Relaxed point defects in HgGa4Sb4Te (R3m)

Each is one defect in a periodic cell, named by the atoms that it adds and removes. Nearby atoms may have rearranged, and its site needn't be the most stable one. Unless it was free, the lattice is the bulk crystal's, which may come from another functional.

One interstitial Co atom (CoGa28Hg7Sb28Te7, charge +3), loosely relaxed in r2SCAN:
71
Lattice="-8.7513 -7.5789 0 2.1878 -11.3683 0 0 -2.5263 18.0987" pbc="T T T"
Hg -6.291 -18.668 0.119
Hg -2.522 -11.199 0.12
Hg -4.372 -7.612 0.097
Hg -2.126 -4.106 0.128
Hg -4.583 -15.178 0.176
Hg -6.448 -11.605 0.169
Hg 0.02 -7.364 0.208
Sb -6.561 -18.894 2.804
Sb -6.618 -11.33 2.846
Sb -2.216 -11.343 2.805
Sb -4.376 -7.547 2.793
Sb -2.179 -3.773 2.813
Sb -4.362 -15.094 2.859
Sb 0.004 -7.588 2.886
Ga 0.006 -12.611 3.595
Ga -6.554 -8.797 3.63
Ga -4.354 -5.043 3.64
Ga -6.519 -16.41 3.69
Ga -4.394 -12.579 3.665
Ga -2.208 -8.848 3.651
Ga -0.012 -5.063 3.687
Sb -6.558 -16.389 6.331
Sb -4.399 -12.589 6.309
Sb -0.01 -12.599 6.256
Sb -6.565 -8.808 6.28
Sb -2.199 -8.83 6.291
Sb -4.385 -5.028 6.287
Sb -0.007 -5.033 6.324
Ga -4.362 -17.675 7.148
Ga -2.194 -13.873 7.085
Ga -4.378 -10.08 7.146
Ga 0.007 -10.092 7.127
Ga -2.19 -6.318 7.101
Ga 0.008 -2.5 7.087
Ga -6.557 -13.878 7.157
Sb -2.226 -13.854 9.741
Sb -2.194 -6.34 9.748
Sb 0.024 -2.484 9.738
Sb -4.377 -17.673 9.8
Sb -6.559 -13.872 9.807
Sb -4.382 -10.081 9.797
Sb -0.011 -10.083 9.784
Ga -2.184 -3.786 10.372
Ga -6.57 -18.935 10.619
Ga -4.364 -15.165 10.634
Ga -6.557 -11.359 10.625
Ga -2.182 -11.361 10.627
Ga -4.369 -7.574 10.638
Ga 0.016 -7.567 10.623
Sb -2.168 -3.79 13.049
Sb -6.577 -18.96 13.282
Sb -4.349 -15.165 13.299
Sb -2.19 -11.394 13.292
Sb -6.562 -11.322 13.288
Sb -4.328 -7.567 13.3
Sb -0.001 -7.556 13.286
Ga -6.554 -16.432 14.067
Ga 0.007 -12.657 14.135
Ga -4.39 -12.648 14.106
Ga -2.142 -8.873 14.114
Ga -6.539 -8.802 14.108
Ga 0.025 -5.041 14.133
Ga -2.145 -16.429 14.153
Co -0.043 -15.11 15.525
Te -6.609 -16.47 16.728
Te -0.303 -4.794 16.727
Te -1.883 -16.28 16.765
Te -0.046 -12.928 16.754
Te -4.606 -12.59 16.753
Te -2.161 -9.01 16.758
Te -6.399 -8.68 16.753

One interstitial Co atom (CoGa28Hg7Sb28Te7, charge +1, atomic moments summing to 1.9 μB), loosely relaxed in r2SCAN:
71
Lattice="-8.7513 -7.5789 0 2.1878 -11.3683 0 0 -2.5263 18.0987" pbc="T T T"
Hg -4.358 -15.169 0.568
Sb -6.567 -18.931 2.709
Sb -6.581 -11.368 2.707
Sb -2.208 -11.366 2.714
Sb -4.394 -7.563 2.708
Sb -0.007 -7.569 2.713
Sb -2.209 -3.766 2.704
Sb -4.39 -15.151 3.184
Ga 0.002 -12.626 3.557
Ga -6.563 -8.853 3.56
Ga -2.191 -8.847 3.553
Ga -0.01 -5.053 3.555
Ga -6.646 -16.474 3.682
Ga -4.385 -12.544 3.679
Ga -4.292 -5.101 3.674
Sb -0.012 -12.619 6.221
Sb -6.578 -8.835 6.224
Sb -2.201 -8.833 6.225
Sb -0.014 -5.043 6.218
Sb -6.61 -16.435 6.318
Sb -4.388 -12.585 6.316
Sb -4.352 -5.063 6.313
Ga -4.372 -17.7 7.103
Ga -6.576 -13.894 7.096
Ga -2.176 -13.893 7.1
Ga -4.377 -10.071 7.13
Ga -0.038 -10.128 7.132
Ga -2.151 -6.339 7.125
Ga -0.003 -2.531 7.076
Sb -6.578 -13.889 9.749
Sb -0.006 -2.525 9.733
Sb -4.382 -17.687 9.757
Sb -2.187 -13.883 9.756
Sb -4.384 -10.085 9.777
Sb -0.029 -10.109 9.778
Sb -2.175 -6.319 9.771
Ga -6.568 -18.965 10.587
Ga -4.369 -15.162 10.576
Ga -6.564 -11.378 10.595
Ga -2.197 -11.379 10.632
Ga -4.361 -7.578 10.616
Ga 0.013 -7.595 10.622
Ga -2.174 -3.799 10.598
Sb -6.572 -18.967 13.244
Sb -4.38 -15.154 13.236
Sb -6.574 -11.415 13.255
Sb -2.195 -11.379 13.292
Sb -4.363 -7.591 13.268
Sb -0.021 -7.579 13.277
Sb -2.159 -3.788 13.258
Ga -6.568 -16.438 14.046
Ga -2.159 -16.423 14.049
Ga -6.553 -8.898 14.04
Ga -4.367 -12.656 14.124
Ga 0.005 -12.652 14.121
Ga -2.173 -8.873 14.143
Ga 0.009 -5.082 14.159
Co -4.367 -17.677 16.174
Te -6.545 -16.46 16.698
Te -2.228 -16.399 16.699
Te -6.535 -8.803 16.687
Te -0.049 -12.705 16.759
Te -4.436 -12.556 16.76
Te -2.094 -8.815 16.778
Te 0.012 -5.024 16.798
Hg -6.548 -21.411 18.079
Hg -6.548 -13.923 18.076
Hg -2.314 -13.85 18.091
Hg 0.04 -10.22 18.086
Hg -4.283 -10.016 18.081
Hg -2.205 -6.285 18.071

One interstitial Co atom (CoGa28Hg7Sb28Te7, charge -1), loosely relaxed in r2SCAN:
71
Lattice="-8.7513 -7.5789 0 2.1878 -11.3683 0 0 -2.5263 18.0987" pbc="T T T"
Hg -6.56 -18.932 -0.002
Hg -4.133 -15.024 0.032
Hg -2.2 -11.667 0.043
Hg -4.345 -7.571 -0.002
Hg -0.006 -7.594 0.028
Hg -2.432 -3.612 0.045
Sb -6.58 -18.946 2.739
Sb -4.377 -15.153 2.746
Sb -6.559 -11.361 2.731
Sb -4.384 -7.563 2.738
Sb -2.205 -11.371 2.753
Sb -0.01 -7.576 2.754
Sb -2.204 -3.767 2.754
Ga -6.557 -16.436 3.592
Ga -4.374 -12.652 3.617
Ga -0.004 -12.63 3.625
Ga -6.559 -8.847 3.587
Ga -2.191 -8.849 3.594
Ga -4.369 -5.056 3.616
Ga 0.009 -5.053 3.57
Sb -0.008 -5.034 6.243
Sb -6.568 -16.412 6.265
Sb -4.39 -12.634 6.274
Sb -0.011 -12.618 6.287
Sb -6.566 -8.825 6.255
Sb -2.194 -8.844 6.267
Sb -4.378 -5.048 6.286
Ga -6.573 -13.897 7.132
Ga -4.375 -10.12 7.131
Ga -2.171 -6.323 7.134
Ga 0.014 -2.52 7.123
Ga -4.371 -17.684 7.15
Ga -2.187 -13.904 7.158
Ga 0.01 -10.105 7.159
Sb -4.418 -17.712 9.814
Sb -6.559 -13.877 9.789
Sb -2.232 -13.873 9.827
Sb -4.39 -10.089 9.784
Sb -0.002 -10.095 9.83
Sb -2.125 -6.348 9.796
Sb -0.019 -2.514 9.778
Co -2.175 -16.438 10.428
Ga -6.586 -18.983 10.747
Ga -4.414 -15.162 10.726
Ga -6.568 -11.362 10.677
Ga -2.194 -11.343 10.721
Ga -4.325 -7.602 10.707
Ga 0.059 -7.593 10.735
Ga -2.163 -3.783 10.708
Ga -2.182 -16.441 12.803
Sb -6.567 -18.95 13.407
Sb -4.446 -15.125 13.371
Sb -6.569 -11.373 13.362
Sb -2.19 -11.373 13.382
Sb -4.377 -7.661 13.359
Sb -0.007 -7.589 13.398
Sb -2.122 -3.761 13.36
Ga -4.372 -12.627 14.24
Ga -6.566 -8.875 14.248
Ga -6.569 -16.44 14.268
Ga 0.004 -12.642 14.255
Ga -2.174 -8.866 14.265
Ga 0.026 -5.077 14.251
Te -2.197 -16.423 16.526
Te -6.533 -16.461 16.892
Te -0.07 -12.651 16.881
Te -4.323 -12.634 16.866
Te -6.564 -8.797 16.873
Te -2.16 -8.763 16.889
Te -0.032 -5.071 16.879
Hg -6.55 -13.885 18.09

One interstitial Co atom (CoGa28Hg7Sb28Te7, charge -3), loosely relaxed in r2SCAN:
71
Lattice="-8.7513 -7.5789 0 2.1878 -11.3683 0 0 -2.5263 18.0987" pbc="T T T"
Hg -2.184 -11.689 0.016
Hg -4.335 -7.578 0.02
Hg -2.396 -3.648 0.045
Hg -4.086 -15.07 0.055
Hg -0.014 -7.607 0.057
Sb -6.575 -18.931 2.725
Sb -6.55 -11.353 2.691
Sb -2.201 -11.369 2.728
Sb -4.378 -15.146 2.766
Sb -4.388 -7.545 2.76
Sb -0.036 -7.546 2.77
Sb -2.208 -3.764 2.765
Ga -6.586 -16.412 3.585
Ga -4.383 -12.626 3.616
Ga 0.01 -12.615 3.615
Ga -6.562 -8.854 3.579
Ga -2.203 -8.857 3.592
Ga 0.024 -5.016 3.595
Ga -4.371 -5.044 3.676
Sb -6.58 -16.401 6.24
Sb -6.575 -8.863 6.232
Sb -2.197 -8.871 6.244
Sb -4.409 -12.609 6.262
Sb 0.015 -12.608 6.263
Sb -4.387 -5.046 6.328
Sb -0.001 -5.031 6.251
Ga -4.409 -17.715 7.099
Ga -2.189 -13.857 7.12
Ga -2.159 -6.35 7.095
Ga -6.569 -13.897 7.159
Ga -4.379 -10.103 7.163
Ga 0.013 -10.102 7.163
Ga 0.007 -2.526 7.162
Sb -4.385 -17.708 9.725
Sb -2.181 -6.333 9.721
Sb -6.517 -13.92 9.824
Sb -2.23 -13.878 9.75
Sb -0.004 -10.097 9.836
Sb -4.394 -10.03 9.824
Sb -0.076 -2.55 9.826
Co -2.206 -16.374 10.484
Ga -6.567 -11.371 10.638
Ga -6.536 -18.972 10.69
Ga -2.208 -11.371 10.688
Ga 0 -7.555 10.679
Ga -4.321 -15.201 10.816
Ga -4.341 -7.502 10.781
Ga -2.266 -3.823 10.803
Ga -2.189 -16.397 12.749
Sb -6.547 -11.357 13.337
Sb -6.543 -18.888 13.368
Sb -2.165 -11.421 13.362
Sb -4.377 -7.639 13.437
Sb -0.078 -7.568 13.364
Sb -4.472 -15.106 13.469
Sb -2.104 -3.746 13.464
Ga -6.634 -16.381 14.246
Ga -4.381 -12.601 14.241
Ga 0.075 -12.612 14.24
Ga -6.566 -8.864 14.234
Ga -2.211 -8.914 14.24
Ga 0.054 -5.052 14.249
Te -2.176 -16.464 16.532
Te -6.526 -16.546 16.873
Te -4.315 -12.632 16.874
Te -0.053 -12.649 16.878
Te -6.565 -8.833 16.875
Te -2.149 -8.8 16.879
Te 0.01 -5.12 16.884
Hg -6.51 -13.988 18.055
Hg 0.003 -2.554 18.083

One interstitial Co atom (CoGa28Hg7Sb28Te7, charge -2, atomic moments summing to 1 μB), loosely relaxed in r2SCAN:
71
Lattice="-8.7513 -7.5789 0 2.1878 -11.3683 0 0 -2.5263 18.0987" pbc="T T T"
Hg -4.125 -15.033 0.034
Hg -2.197 -11.666 0.03
Hg -4.348 -7.561 -0.001
Hg -0.008 -7.587 0.037
Hg -2.43 -3.623 0.042
Sb -6.58 -18.943 2.733
Sb -6.556 -11.357 2.714
Sb -2.204 -11.371 2.743
Sb -4.386 -7.56 2.742
Sb -4.381 -15.151 2.75
Sb -0.022 -7.565 2.76
Sb -2.203 -3.767 2.756
Ga -6.571 -16.428 3.592
Ga -4.377 -12.643 3.618
Ga -0.001 -12.626 3.625
Ga -6.56 -8.85 3.589
Ga -2.197 -8.854 3.598
Ga -4.369 -5.054 3.633
Ga 0.016 -5.039 3.586
Sb -6.575 -16.405 6.256
Sb -4.396 -12.63 6.273
Sb -0.005 -12.62 6.284
Sb -2.196 -8.853 6.263
Sb -6.567 -8.833 6.253
Sb -4.382 -5.051 6.294
Sb -0.004 -5.029 6.251
Ga -4.392 -17.69 7.138
Ga -2.162 -6.334 7.124
Ga 0.015 -2.518 7.148
Ga -6.573 -13.897 7.155
Ga -2.19 -13.892 7.152
Ga -4.376 -10.118 7.151
Ga 0.011 -10.107 7.162
Sb -4.427 -17.72 9.784
Sb -6.534 -13.895 9.81
Sb -2.223 -13.865 9.801
Sb -4.392 -10.061 9.802
Sb -0.002 -10.1 9.831
Sb -2.124 -6.354 9.767
Sb -0.031 -2.537 9.801
Co -2.172 -16.436 10.386
Ga -6.579 -18.99 10.729
Ga -6.558 -11.365 10.662
Ga -2.201 -11.342 10.712
Ga 0.05 -7.582 10.715
Ga -4.368 -15.178 10.769
Ga -4.332 -7.56 10.756
Ga -2.197 -3.797 10.759
Ga -2.176 -16.434 12.709
Sb -6.548 -18.914 13.393
Sb -4.44 -15.133 13.43
Sb -6.545 -11.369 13.351
Sb -2.169 -11.407 13.379
Sb -4.383 -7.651 13.418
Sb -0.052 -7.581 13.385
Sb -2.119 -3.766 13.425
Ga -6.602 -16.399 14.248
Ga -4.371 -12.629 14.232
Ga 0.055 -12.637 14.24
Ga -6.563 -8.877 14.241
Ga -2.206 -8.899 14.247
Ga 0.046 -5.06 14.238
Te -2.193 -16.43 16.53
Te -6.536 -16.477 16.881
Te -4.321 -12.626 16.867
Te -0.069 -12.639 16.876
Te -6.579 -8.807 16.877
Te -2.161 -8.776 16.879
Te -0.024 -5.086 16.876
Hg -6.542 -13.904 18.073
Hg 2.173 -13.895 18.09

One interstitial Co atom (CoGa28Hg7Sb28Te7, atomic moments summing to 1.1 μB), relaxed in r2SCAN:
71
Lattice="-8.7513 -7.5789 0 2.1878 -11.3683 0 0 -2.5263 18.0987" pbc="T T T"
Hg -4.596 -15.19 0.754
Sb -6.562 -18.922 2.663
Sb -6.564 -11.362 2.703
Sb -2.201 -11.375 2.679
Sb -4.385 -7.563 2.701
Sb 0.009 -7.576 2.703
Sb -2.199 -3.764 2.652
Sb -4.383 -15.154 3.372
Ga 0.014 -12.629 3.533
Ga -2.18 -8.855 3.534
Ga -0.004 -5.048 3.527
Ga -6.568 -8.839 3.551
Ga -6.648 -16.497 3.717
Ga -4.367 -12.534 3.697
Ga -4.262 -5.098 3.666
Sb -0.007 -12.622 6.204
Sb -6.57 -8.825 6.218
Sb -2.193 -8.837 6.216
Sb -0.002 -5.04 6.197
Sb -6.63 -16.458 6.345
Sb -4.378 -12.566 6.33
Sb -4.333 -5.069 6.307
Ga -4.365 -17.693 7.106
Ga -6.567 -13.901 7.081
Ga -2.168 -13.895 7.096
Ga -4.37 -10.059 7.141
Ga -2.134 -6.337 7.112
Ga 0.005 -2.527 7.064
Ga -0.052 -10.146 7.155
Sb -6.574 -13.896 9.731
Sb 0.008 -2.517 9.72
Sb -4.369 -17.683 9.761
Sb -2.175 -13.886 9.754
Sb -4.376 -10.079 9.783
Sb -0.03 -10.113 9.795
Sb -2.163 -6.311 9.752
Ga -6.558 -18.959 10.602
Ga -4.364 -15.156 10.582
Ga -6.557 -11.389 10.581
Ga -2.195 -11.385 10.649
Ga -4.341 -7.571 10.617
Ga 0.01 -7.587 10.616
Ga -2.152 -3.792 10.596
Sb -4.358 -15.163 13.234
Sb -6.556 -11.421 13.232
Sb -2.125 -3.775 13.25
Sb -6.547 -18.955 13.257
Sb -2.183 -11.39 13.304
Sb -4.344 -7.58 13.257
Sb -0.013 -7.581 13.26
Ga -2.118 -16.413 14.041
Ga -6.521 -8.905 14.016
Ga -6.554 -16.422 14.053
Ga -4.363 -12.667 14.123
Ga 0.034 -12.645 14.136
Ga -2.164 -8.876 14.142
Ga 0.031 -5.085 14.158
Co -4.569 -17.712 16.445
Te -2.395 -16.497 16.644
Te -6.446 -8.781 16.627
Te -6.631 -16.371 16.672
Te -0.05 -12.748 16.771
Te -4.42 -12.574 16.758
Te -2.081 -8.796 16.776
Te -0.036 -4.993 16.794
Hg -6.41 -21.325 18.008
Hg -2.319 -14.018 18.037
Hg -2.348 -6.211 17.997
Hg -6.588 -13.853 18.068
Hg 0.046 -10.255 18.066
Hg -4.255 -10.024 18.069

One interstitial Co atom (CoGa28Hg7Sb28Te7, charge +2, atomic moments summing to 2.6 μB), loosely relaxed in r2SCAN:
71
Lattice="-8.7513 -7.5789 0 2.1878 -11.3683 0 0 -2.5263 18.0987" pbc="T T T"
Hg -6.57 -11.467 0.08
Hg -2.407 -11.337 0.067
Hg -4.431 -7.606 0.068
Hg -8.645 -7.499 0.05
Hg -0.07 -7.47 0.125
Hg -2.227 -4.036 0.093
Hg -4.727 -15.241 0.161
Sb -6.586 -18.921 2.763
Sb -4.392 -15.127 2.831
Sb -6.609 -11.331 2.787
Sb -2.208 -11.349 2.773
Sb -4.399 -7.562 2.771
Sb -0.013 -7.585 2.822
Sb -2.195 -3.776 2.786
Ga -6.553 -16.428 3.65
Ga -4.395 -12.597 3.618
Ga -0.004 -12.624 3.599
Ga -6.58 -8.818 3.624
Ga -2.21 -8.843 3.624
Ga -4.367 -5.055 3.617
Ga -0.006 -5.06 3.634
Sb -6.569 -16.403 6.295
Sb -4.389 -12.591 6.275
Sb -0.008 -12.607 6.258
Sb -6.583 -8.818 6.28
Sb -2.199 -8.817 6.274
Sb -4.379 -5.028 6.27
Sb 0.003 -5.034 6.287
Ga -4.36 -17.674 7.122
Ga -6.546 -13.886 7.13
Ga -2.185 -13.88 7.098
Ga -4.376 -10.08 7.124
Ga -0.001 -10.096 7.118
Ga -2.178 -6.301 7.115
Ga -0.005 -2.518 7.129
Sb -4.357 -17.658 9.776
Sb -6.539 -13.864 9.789
Sb -2.197 -13.853 9.761
Sb -4.364 -10.066 9.778
Sb 0.008 -10.076 9.773
Sb -2.175 -6.302 9.774
Sb 0.011 -2.498 9.794
Ga -6.537 -18.924 10.612
Ga -4.341 -15.151 10.634
Ga -6.527 -11.349 10.62
Ga -2.166 -11.346 10.615
Ga -4.349 -7.557 10.635
Ga 0.036 -7.562 10.611
Ga -2.194 -3.781 10.564
Sb -6.47 -18.887 13.27
Sb -4.277 -15.108 13.306
Sb -6.453 -11.3 13.279
Sb -2.135 -11.323 13.274
Sb -4.287 -7.515 13.304
Sb 0.078 -7.543 13.269
Sb -2.069 -3.718 13.278
Ga -6.466 -16.384 14.095
Ga -4.292 -12.604 14.135
Ga 0.092 -12.542 14.075
Ga -6.473 -8.79 14.127
Ga -2.096 -8.815 14.106
Ga 0.149 -5.027 14.074
Ga -2.09 -16.384 14.209
Co -0.236 -15.214 16.03
Te -6.672 -16.428 16.741
Te -0.066 -12.709 16.733
Te -2.227 -8.948 16.747
Te -0.159 -5 16.718
Te -4.506 -12.618 16.771
Te -6.535 -8.781 16.771
Te -2.285 -16.512 16.869
